Relaxed structures from a DFT study of an adatom of O on free-standing monolayer MoSi2N4

They can include metastable forms and reference structures, such as a clean host or a free molecule. Learned potentials proposed many of the starting structures, and made any amorphous part.

A slab (Mo36N144OSi72), relaxed in HSE06:
253
Lattice="17.2989 0 0 -8.6494 14.9813 0 0 0 23" pbc="T T F"
N 15.857 0.839 6.945
N 5.76 13.313 6.945
N 8.655 13.313 6.945
N 1.441 0.832 6.966
N 4.324 0.833 6.967
N 7.208 0.833 6.967
N 10.092 0.833 6.968
N 12.975 0.832 6.967
N 0 3.331 6.964
N 2.883 3.329 6.967
N 5.767 3.329 6.966
N 8.65 3.329 6.967
N 11.533 3.328 6.969
N 14.415 3.331 6.965
N -1.442 5.827 6.963
N 1.442 5.826 6.965
N 4.326 5.826 6.966
N 7.208 5.826 6.967
N 10.091 5.826 6.968
N 12.973 5.826 6.967
N -2.883 8.323 6.964
N 0 8.323 6.963
N 2.884 8.323 6.966
N 5.767 8.324 6.968
N 8.649 8.324 6.969
N 11.532 8.323 6.967
N -4.324 10.819 6.964
N -1.442 10.82 6.963
N 1.44 10.819 6.963
N 4.323 10.819 6.964
N 7.208 10.821 6.967
N 10.092 10.819 6.965
N -5.764 13.316 6.964
N -2.883 13.317 6.965
N 0 13.317 6.966
N 2.881 13.316 6.964
Si 7.208 14.149 7.422
Si -0.002 1.666 7.459
Si 2.882 1.664 7.464
Si 5.766 1.665 7.463
Si 8.65 1.665 7.464
Si 11.534 1.664 7.466
Si 14.418 1.666 7.46
Si -1.442 4.163 7.461
Si 1.442 4.162 7.462
Si 4.325 4.161 7.463
Si 7.208 4.162 7.464
Si 10.091 4.161 7.465
Si 12.974 4.162 7.464
Si -2.883 6.659 7.462
Si 0 6.659 7.461
Si 2.884 6.658 7.462
Si 5.767 6.659 7.464
Si 8.649 6.659 7.465
Si 11.532 6.658 7.464
Si -4.324 9.155 7.462
Si -1.442 9.155 7.461
Si 1.441 9.155 7.461
Si 4.325 9.155 7.463
Si 7.208 9.157 7.465
Si 10.091 9.155 7.464
Si -5.765 11.651 7.461
Si -2.883 11.652 7.461
Si -0.001 11.652 7.461
Si 2.882 11.651 7.46
Si 5.764 11.653 7.46
Si 8.651 11.653 7.461
Si -7.208 14.147 7.459
Si -4.324 14.149 7.462
Si -1.442 14.149 7.463
Si 1.441 14.149 7.463
Si 4.325 14.147 7.46
N 7.207 14.149 9.147
N -0.005 1.671 9.195
N 2.879 1.662 9.199
N 5.766 1.665 9.198
N 8.651 1.665 9.198
N 11.537 1.662 9.201
N 14.421 1.671 9.196
N -1.442 4.166 9.195
N 1.441 4.162 9.197
N 4.325 4.161 9.198
N 7.208 4.162 9.198
N 10.092 4.161 9.199
N 12.975 4.161 9.199
N -2.883 6.66 9.196
N 0 6.66 9.195
N 2.884 6.658 9.197
N 5.768 6.659 9.198
N 8.649 6.659 9.199
N 11.532 6.658 9.198
N -4.323 9.154 9.196
N -1.442 9.155 9.195
N 1.44 9.154 9.195
N 4.324 9.155 9.198
N 7.208 9.161 9.201
N 10.091 9.156 9.199
N -5.762 11.65 9.195
N 2.878 11.649 9.195
N -2.882 11.651 9.195
N -0.002 11.651 9.195
N 5.758 11.653 9.195
N 8.658 11.653 9.197
N -7.204 14.142 9.195
N -4.325 14.148 9.197
N -1.442 14.149 9.197
N 1.442 14.149 9.198
N 4.321 14.142 9.196
Mo 5.767 0 10.427
Mo 8.649 0 10.427
Mo -1.441 2.504 10.426
Mo 1.436 2.498 10.427
Mo 4.322 2.495 10.428
Mo 7.208 2.497 10.429
Mo 10.095 2.495 10.43
Mo 12.981 2.497 10.43
Mo -2.883 4.997 10.427
Mo 0 4.997 10.426
Mo 2.883 4.994 10.427
Mo 5.767 4.994 10.429
Mo 8.65 4.994 10.429
Mo 11.533 4.994 10.429
Mo -4.324 7.491 10.428
Mo -1.442 7.492 10.427
Mo 1.441 7.491 10.427
Mo 4.325 7.49 10.427
Mo 7.208 7.495 10.43
Mo 10.091 7.491 10.429
Mo -5.764 9.986 10.427
Mo -2.882 9.987 10.427
Mo -0.001 9.987 10.426
Mo 2.88 9.986 10.426
Mo 5.762 9.991 10.429
Mo 8.653 9.993 10.431
Mo -7.202 12.481 10.426
Mo -4.322 12.483 10.426
Mo -1.442 12.484 10.427
Mo 1.438 12.483 10.426
Mo 4.318 12.48 10.425
Mo 7.208 12.505 10.416
Mo -5.768 14.976 10.427
Mo 2.884 14.976 10.429
Mo 5.784 14.971 10.416
Mo 8.632 14.971 10.415
N 7.208 14.149 11.531
N -0.012 1.661 11.654
N 2.877 1.661 11.657
N 5.765 1.664 11.658
N 8.651 1.664 11.659
N 11.539 1.661 11.659
N 14.433 1.66 11.66
N -1.441 4.166 11.655
N 1.441 4.163 11.654
N 4.324 4.161 11.658
N 7.208 4.162 11.66
N 10.093 4.161 11.66
N 12.976 4.162 11.656
N -2.883 6.66 11.658
N 0 6.66 11.657
N 2.883 6.658 11.657
N 5.766 6.66 11.659
N 8.65 6.66 11.66
N 11.533 6.659 11.659
N -4.323 9.155 11.658
N -1.442 9.155 11.658
N 1.44 9.154 11.657
N 4.323 9.154 11.655
N 7.208 9.163 11.659
N 10.093 9.156 11.656
N 2.878 11.649 11.654
N -5.762 11.65 11.655
N -2.882 11.651 11.657
N -0.002 11.651 11.657
N 5.761 11.666 11.655
N 8.654 11.669 11.66
N -7.217 14.14 11.655
N -4.324 14.148 11.654
N -1.442 14.149 11.657
N 1.44 14.148 11.655
N 4.334 14.137 11.655
Si -0.01 1.643 13.389
Si 14.433 1.641 13.397
Si 2.879 1.662 13.393
Si 5.765 1.664 13.393
Si 8.651 1.664 13.394
Si 11.539 1.662 13.395
Si -1.441 4.156 13.392
Si 1.438 4.156 13.39
Si 4.324 4.161 13.393
Si 7.208 4.162 13.395
Si 10.093 4.161 13.395
Si 12.979 4.156 13.392
Si -2.883 6.657 13.393
Si -0.001 6.656 13.393
Si 2.883 6.657 13.393
Si 5.767 6.66 13.394
Si 8.65 6.661 13.395
Si 11.533 6.659 13.394
Si -4.326 9.156 13.393
Si -1.442 9.155 13.393
Si 1.442 9.155 13.393
Si 4.325 9.158 13.391
Si 7.208 9.162 13.395
Si 10.088 9.162 13.392
Si -5.771 11.656 13.392
Si -2.885 11.653 13.393
Si 0 11.652 13.393
Si 2.885 11.653 13.391
Si 5.775 11.663 13.389
Si 8.637 11.68 13.398
Si -4.331 14.149 13.39
Si -1.443 14.149 13.393
Si 1.444 14.148 13.391
Si -7.233 14.151 13.39
Si 4.339 14.151 13.389
N 1.438 0.83 13.888
N 4.322 0.832 13.887
N 7.208 0.832 13.889
N 10.094 0.832 13.888
N 12.981 0.828 13.889
N 0 3.32 13.876
N 2.882 3.327 13.887
N 5.766 3.329 13.889
N 8.65 3.329 13.89
N 11.535 3.327 13.888
N 14.418 3.32 13.879
N -1.442 5.823 13.888
N 1.441 5.823 13.887
N 4.325 5.826 13.889
N 7.208 5.827 13.89
N 10.091 5.826 13.89
N 12.975 5.823 13.888
N -2.884 8.322 13.889
N 0 8.322 13.888
N 2.884 8.323 13.887
N 5.767 8.326 13.887
N 8.649 8.326 13.888
N 11.53 8.325 13.888
N -4.328 10.822 13.888
N -1.443 10.82 13.888
N 1.442 10.82 13.887
N 4.328 10.822 13.877
N 7.207 10.827 13.889
N 10.084 10.827 13.879
N -5.775 13.321 13.876
N -2.886 13.318 13.887
N 0 13.317 13.887
N 2.887 13.319 13.877
N 5.75 13.307 13.936
N 15.866 0.838 13.955
N 8.659 13.321 13.956
Si 7.194 14.142 14.435
O 6.957 14.012 16.055

A slab (Mo36N144OSi72, charge +2), relaxed in HSE06:
253
Lattice="17.2989 0 0 -8.6494 14.9813 0 0 0 23" pbc="T T F"
N 1.44 0.832 6.908
N 4.324 0.834 6.91
N 7.208 0.834 6.908
N 10.092 0.834 6.91
N 12.976 0.832 6.908
N 15.857 0.842 6.88
N 0 3.334 6.903
N 2.883 3.329 6.908
N 5.766 3.33 6.908
N 8.649 3.33 6.908
N 11.532 3.329 6.908
N 14.415 3.334 6.903
N -1.442 5.83 6.903
N 1.442 5.828 6.906
N 4.325 5.827 6.909
N 7.208 5.827 6.907
N 10.09 5.827 6.909
N 12.973 5.828 6.906
N -2.883 8.325 6.905
N 0 8.325 6.905
N 2.883 8.324 6.907
N 5.767 8.325 6.91
N 8.648 8.325 6.91
N 11.532 8.324 6.907
N -4.323 10.82 6.906
N -1.442 10.821 6.905
N 1.439 10.82 6.906
N 4.323 10.82 6.907
N 7.208 10.823 6.909
N 10.092 10.82 6.907
N -5.764 13.317 6.906
N -2.883 13.318 6.909
N -0.001 13.318 6.909
N 2.881 13.317 6.905
N 5.759 13.314 6.884
N 8.656 13.314 6.884
Si 7.208 14.152 7.338
Si -0.002 1.669 7.381
Si 2.881 1.665 7.39
Si 5.766 1.666 7.389
Si 8.649 1.666 7.389
Si 11.534 1.665 7.39
Si 14.418 1.669 7.381
Si -1.442 4.166 7.384
Si 1.442 4.164 7.386
Si 4.324 4.162 7.389
Si 7.208 4.163 7.389
Si 10.091 4.162 7.389
Si 12.973 4.164 7.386
Si -2.883 6.661 7.386
Si 0 6.661 7.386
Si 2.883 6.66 7.389
Si 5.767 6.66 7.39
Si 8.648 6.66 7.39
Si 11.532 6.66 7.388
Si -4.325 9.156 7.387
Si -1.442 9.157 7.387
Si 1.441 9.156 7.387
Si 4.324 9.156 7.39
Si 7.208 9.159 7.391
Si 10.091 9.156 7.39
Si -5.764 11.652 7.387
Si -2.882 11.653 7.388
Si -0.001 11.653 7.388
Si 2.881 11.652 7.387
Si 5.764 11.655 7.384
Si 8.652 11.655 7.384
Si -7.207 14.147 7.385
Si -4.325 14.15 7.389
Si 1.441 14.15 7.389
Si 4.324 14.147 7.384
Si -1.442 14.151 7.389
N -0.004 1.679 9.126
N 2.873 1.662 9.134
N 5.764 1.666 9.133
N 8.651 1.666 9.133
N 11.542 1.662 9.134
N 14.42 1.679 9.127
N -1.442 4.171 9.127
N 1.441 4.165 9.129
N 4.325 4.16 9.132
N 7.208 4.162 9.133
N 10.09 4.16 9.132
N 12.974 4.165 9.129
N -2.884 6.662 9.13
N 0.001 6.662 9.13
N 2.885 6.659 9.131
N 5.768 6.661 9.133
N 8.647 6.661 9.133
N 11.531 6.659 9.131
N -4.324 9.155 9.131
N -1.442 9.156 9.131
N 1.441 9.155 9.131
N 4.324 9.156 9.133
N 7.208 9.165 9.135
N 10.091 9.156 9.133
N -5.76 11.649 9.129
N 2.876 11.649 9.129
N -2.881 11.652 9.132
N -0.003 11.652 9.132
N 5.756 11.655 9.132
N 8.659 11.655 9.132
N -7.2 14.137 9.133
N -4.325 14.149 9.132
N 1.442 14.149 9.132
N 4.316 14.137 9.133
N -1.442 14.153 9.133
N 7.208 14.152 9.07
Mo 5.784 14.979 10.347
Mo 8.632 14.979 10.347
Mo 5.761 0.001 10.357
Mo 8.654 0.001 10.357
Mo -1.442 2.512 10.353
Mo 1.434 2.503 10.356
Mo 4.323 2.494 10.358
Mo 7.208 2.502 10.358
Mo 10.092 2.494 10.358
Mo 12.981 2.504 10.356
Mo -2.886 4.997 10.354
Mo 0.003 4.997 10.354
Mo 2.884 4.997 10.356
Mo 5.764 4.993 10.358
Mo 8.652 4.993 10.358
Mo 11.531 4.997 10.356
Mo -4.324 7.488 10.356
Mo -1.442 7.495 10.356
Mo 1.44 7.488 10.356
Mo 4.329 7.49 10.357
Mo 7.208 7.499 10.359
Mo 10.086 7.49 10.357
Mo -5.764 9.989 10.356
Mo -2.888 9.986 10.357
Mo 0.004 9.986 10.357
Mo 2.881 9.989 10.356
Mo 5.76 9.993 10.359
Mo 8.655 9.993 10.359
Mo -7.197 12.478 10.359
Mo -4.319 12.482 10.356
Mo -1.442 12.493 10.357
Mo 1.436 12.482 10.356
Mo 4.314 12.478 10.359
Mo 7.207 12.499 10.352
Mo -5.768 14.975 10.36
Mo 2.884 14.975 10.36
N 7.207 14.16 11.406
N -0.011 1.671 11.575
N 2.873 1.661 11.582
N 5.764 1.666 11.582
N 8.651 1.666 11.582
N 11.543 1.661 11.582
N 14.426 1.671 11.575
N -1.442 4.17 11.577
N 1.44 4.165 11.579
N 4.324 4.161 11.581
N 7.208 4.163 11.582
N 10.091 4.16 11.581
N 12.975 4.165 11.579
N -2.884 6.66 11.58
N 0 6.66 11.58
N 2.884 6.658 11.581
N 5.767 6.661 11.581
N 8.648 6.661 11.581
N 11.531 6.658 11.581
N -4.324 9.155 11.581
N -1.442 9.156 11.581
N 1.441 9.155 11.581
N 4.323 9.155 11.579
N 7.208 9.165 11.583
N 10.093 9.155 11.579
N -5.76 11.648 11.581
N 2.876 11.648 11.581
N -2.882 11.652 11.581
N -0.002 11.652 11.581
N 5.753 11.664 11.581
N 8.663 11.664 11.581
N -7.206 14.129 11.58
N -4.324 14.148 11.581
N 1.44 14.148 11.58
N 4.322 14.13 11.58
N -1.442 14.152 11.581
Si -0.026 1.629 13.338
Si 14.441 1.629 13.338
Si 2.871 1.658 13.331
Si 5.763 1.663 13.329
Si 8.652 1.663 13.329
Si 11.544 1.658 13.33
Si -1.442 4.152 13.328
Si 1.436 4.153 13.327
Si 4.321 4.16 13.328
Si 7.208 4.162 13.329
Si 10.094 4.16 13.328
Si 12.98 4.154 13.326
Si -2.883 6.655 13.327
Si -0.001 6.655 13.327
Si 2.883 6.659 13.327
Si 5.766 6.662 13.328
Si 8.649 6.662 13.328
Si 11.533 6.659 13.327
Si -4.327 9.157 13.328
Si -1.442 9.156 13.328
Si 1.444 9.157 13.328
Si 4.329 9.165 13.327
Si 7.208 9.169 13.332
Si 10.087 9.165 13.327
Si -5.775 11.657 13.332
Si -2.885 11.653 13.329
Si 0.002 11.653 13.329
Si 2.892 11.657 13.332
Si 5.783 11.696 13.346
Si 8.632 11.696 13.346
Si -7.255 14.14 13.347
Si -4.336 14.148 13.328
Si -1.442 14.15 13.328
Si 1.452 14.148 13.328
Si 4.372 14.14 13.347
N 1.434 0.828 13.8
N 4.321 0.833 13.802
N 7.208 0.833 13.805
N 10.094 0.833 13.802
N 12.981 0.828 13.8
N 15.857 0.817 13.835
N -0.001 3.318 13.789
N 2.881 3.326 13.802
N 5.765 3.329 13.804
N 8.65 3.329 13.804
N 11.534 3.326 13.802
N 14.416 3.318 13.789
N -1.442 5.822 13.803
N 1.441 5.823 13.801
N 4.325 5.826 13.803
N 7.208 5.827 13.805
N 10.09 5.826 13.803
N 12.974 5.823 13.801
N -2.884 8.322 13.803
N 0 8.322 13.803
N 2.886 8.325 13.802
N 5.768 8.326 13.802
N 8.648 8.326 13.802
N 11.529 8.325 13.802
N -4.327 10.821 13.804
N -1.442 10.821 13.805
N 1.444 10.822 13.803
N 4.333 10.826 13.792
N 7.208 10.828 13.803
N 10.082 10.826 13.792
N -5.776 13.321 13.793
N -2.886 13.319 13.802
N 0.003 13.319 13.802
N 2.893 13.321 13.793
N 5.776 13.32 13.86
N 8.64 13.32 13.86
Si 7.208 14.157 14.59
O 7.209 14.236 16.12

A slab (Mo36N144OSi72, charge -1, net moment 1 μB), relaxed in r2SCAN+rVV10:
253
Lattice="17.3378 0 0 -8.6689 15.015 0 0 0 23" pbc="T T F"
N 15.893 0.841 6.842
N 5.773 13.343 6.842
N 8.674 13.343 6.842
N 1.444 0.834 6.863
N 4.333 0.834 6.862
N 7.224 0.835 6.86
N 10.115 0.834 6.863
N 13.004 0.834 6.863
N 0 3.338 6.86
N 2.889 3.336 6.862
N 5.779 3.337 6.86
N 8.669 3.337 6.86
N 11.559 3.336 6.863
N 14.448 3.338 6.86
N -1.445 5.84 6.859
N 1.445 5.839 6.86
N 4.335 5.839 6.86
N 7.224 5.839 6.86
N 10.113 5.839 6.86
N 13.003 5.839 6.86
N -2.89 8.342 6.858
N 0 8.342 6.858
N 2.89 8.342 6.86
N 5.78 8.343 6.862
N 8.668 8.343 6.862
N 11.558 8.342 6.86
N -4.334 10.844 6.859
N -1.445 10.844 6.858
N 1.444 10.844 6.859
N 4.333 10.843 6.86
N 7.224 10.846 6.862
N 10.115 10.843 6.86
N -5.778 13.346 6.86
N -2.89 13.347 6.86
N 0 13.347 6.86
N 2.888 13.346 6.86
Si 7.224 14.181 7.328
Si -0.002 1.669 7.364
Si 2.887 1.667 7.367
Si 5.778 1.668 7.364
Si 8.669 1.668 7.364
Si 11.561 1.667 7.367
Si 14.45 1.669 7.364
Si -1.445 4.172 7.364
Si 1.444 4.17 7.365
Si 4.334 4.17 7.363
Si 7.224 4.171 7.362
Si 10.114 4.17 7.363
Si 13.004 4.17 7.365
Si -2.89 6.674 7.362
Si 0 6.674 7.362
Si 2.89 6.673 7.363
Si 5.779 6.674 7.363
Si 8.668 6.674 7.363
Si 11.558 6.673 7.363
Si -4.334 9.176 7.362
Si -1.445 9.176 7.361
Si 1.444 9.176 7.362
Si 4.334 9.177 7.365
Si 7.224 9.179 7.367
Si 10.114 9.177 7.365
Si -5.779 11.678 7.364
Si -2.89 11.678 7.362
Si 0 11.678 7.362
Si 2.889 11.678 7.364
Si 5.778 11.68 7.364
Si 8.67 11.68 7.364
Si -7.225 14.179 7.364
Si -4.335 14.18 7.365
Si -1.445 14.181 7.363
Si 1.445 14.18 7.365
Si 4.335 14.179 7.364
N 7.224 14.181 9.047
N -0.005 1.674 9.095
N 2.884 1.665 9.098
N 5.778 1.668 9.094
N 8.67 1.668 9.094
N 11.563 1.665 9.098
N 14.452 1.674 9.095
N -1.445 4.175 9.094
N 1.443 4.171 9.096
N 4.334 4.17 9.094
N 7.224 4.171 9.094
N 10.114 4.17 9.094
N 13.005 4.171 9.096
N -2.89 6.675 9.093
N -0.001 6.675 9.093
N 2.889 6.673 9.094
N 5.78 6.674 9.094
N 8.668 6.674 9.094
N 11.559 6.674 9.094
N -4.333 9.175 9.093
N -1.445 9.176 9.093
N 1.443 9.175 9.093
N 4.333 9.177 9.096
N 7.224 9.182 9.098
N 10.114 9.177 9.096
N -5.776 11.676 9.094
N -2.888 11.677 9.093
N -0.002 11.677 9.093
N 2.886 11.676 9.094
N 5.772 11.679 9.095
N 8.676 11.679 9.095
N -7.222 14.174 9.095
N -4.335 14.18 9.096
N -1.445 14.18 9.094
N 1.445 14.18 9.096
N 4.332 14.174 9.095
Mo 5.779 0 10.338
Mo 8.669 0 10.338
Mo -1.445 2.507 10.342
Mo 1.438 2.503 10.342
Mo 4.33 2.5 10.339
Mo 7.224 2.502 10.338
Mo 10.117 2.5 10.339
Mo 13.01 2.503 10.342
Mo -2.889 5.007 10.338
Mo -0.001 5.007 10.338
Mo 2.889 5.005 10.338
Mo 5.779 5.005 10.338
Mo 8.669 5.005 10.338
Mo 11.559 5.005 10.338
Mo -4.334 7.508 10.338
Mo -1.445 7.508 10.338
Mo 1.444 7.508 10.338
Mo 4.334 7.508 10.338
Mo 7.224 7.512 10.339
Mo 10.114 7.508 10.338
Mo -5.777 10.009 10.338
Mo -2.889 10.009 10.338
Mo -0.001 10.009 10.338
Mo 2.887 10.009 10.338
Mo 5.775 10.016 10.342
Mo 8.672 10.016 10.342
Mo -7.221 12.51 10.342
Mo -4.333 12.511 10.339
Mo -1.445 12.512 10.338
Mo 1.443 12.511 10.338
Mo 4.331 12.51 10.342
Mo 7.224 12.533 10.332
Mo -5.783 15.009 10.342
Mo 2.893 15.009 10.342
Mo 5.796 15.005 10.332
Mo 8.651 15.005 10.332
N 7.224 14.181 11.453
N -0.012 1.666 11.585
N 2.884 1.665 11.582
N 5.778 1.668 11.582
N 8.669 1.668 11.582
N 11.563 1.665 11.582
N 14.459 1.666 11.585
N -1.445 4.176 11.581
N 1.445 4.173 11.579
N 4.333 4.17 11.582
N 7.224 4.171 11.582
N 10.114 4.17 11.582
N 13.003 4.173 11.579
N -2.89 6.675 11.582
N 0 6.675 11.582
N 2.889 6.673 11.581
N 5.779 6.674 11.581
N 8.669 6.674 11.582
N 11.558 6.673 11.581
N -4.333 9.175 11.582
N -1.445 9.176 11.583
N 1.443 9.175 11.582
N 4.332 9.175 11.579
N 7.224 9.182 11.582
N 10.115 9.175 11.579
N -5.775 11.676 11.581
N -2.889 11.677 11.582
N -0.002 11.677 11.582
N 2.885 11.675 11.581
N 5.776 11.69 11.585
N 8.672 11.69 11.585
N -7.233 14.172 11.585
N -4.333 14.18 11.579
N -1.445 14.181 11.581
N 1.443 14.18 11.579
N 4.342 14.172 11.585
Si -0.034 1.626 13.336
Si 14.481 1.626 13.336
Si 2.875 1.66 13.321
Si 5.775 1.666 13.317
Si 8.673 1.666 13.317
Si 11.573 1.66 13.321
Si -1.445 4.158 13.321
Si 1.437 4.161 13.317
Si 4.33 4.169 13.317
Si 7.224 4.171 13.317
Si 10.117 4.168 13.317
Si 13.011 4.161 13.317
Si -2.889 6.67 13.318
Si -0.001 6.67 13.318
Si 2.889 6.674 13.317
Si 5.779 6.678 13.317
Si 8.669 6.678 13.317
Si 11.559 6.674 13.317
Si -4.337 9.178 13.318
Si -1.445 9.176 13.318
Si 1.447 9.178 13.318
Si 4.339 9.188 13.316
Si 7.224 9.193 13.32
Si 10.109 9.188 13.317
Si -5.791 11.685 13.322
Si -2.893 11.68 13.318
Si 0.003 11.68 13.318
Si 2.901 11.685 13.321
Si 5.799 11.729 13.336
Si 8.649 11.729 13.336
Si -7.278 14.173 13.336
Si -4.348 14.179 13.317
Si -1.445 14.18 13.317
Si 1.458 14.179 13.317
Si 4.388 14.173 13.336
N 1.439 0.831 13.812
N 4.331 0.834 13.81
N 7.224 0.835 13.812
N 10.117 0.834 13.81
N 13.009 0.831 13.813
N 0 3.328 13.801
N 2.888 3.334 13.81
N 5.778 3.336 13.813
N 8.669 3.336 13.813
N 11.56 3.334 13.81
N 14.448 3.328 13.801
N -1.445 5.836 13.813
N 1.445 5.836 13.811
N 4.335 5.839 13.812
N 7.224 5.84 13.813
N 10.113 5.839 13.812
N 13.003 5.836 13.811
N -2.891 8.341 13.814
N 0.001 8.341 13.814
N 2.892 8.343 13.811
N 5.781 8.345 13.81
N 8.667 8.345 13.81
N 11.555 8.343 13.811
N -4.337 10.846 13.813
N -1.445 10.845 13.814
N 1.447 10.846 13.813
N 4.342 10.849 13.8
N 10.105 10.849 13.8
N 7.224 10.851 13.812
N -2.892 13.349 13.811
N 0.002 13.349 13.811
N -5.788 13.351 13.801
N 2.898 13.351 13.801
N 15.893 0.832 13.877
N 5.782 13.348 13.877
N 8.666 13.348 13.877
Si 7.223 14.181 14.63
O 7.224 14.181 16.158
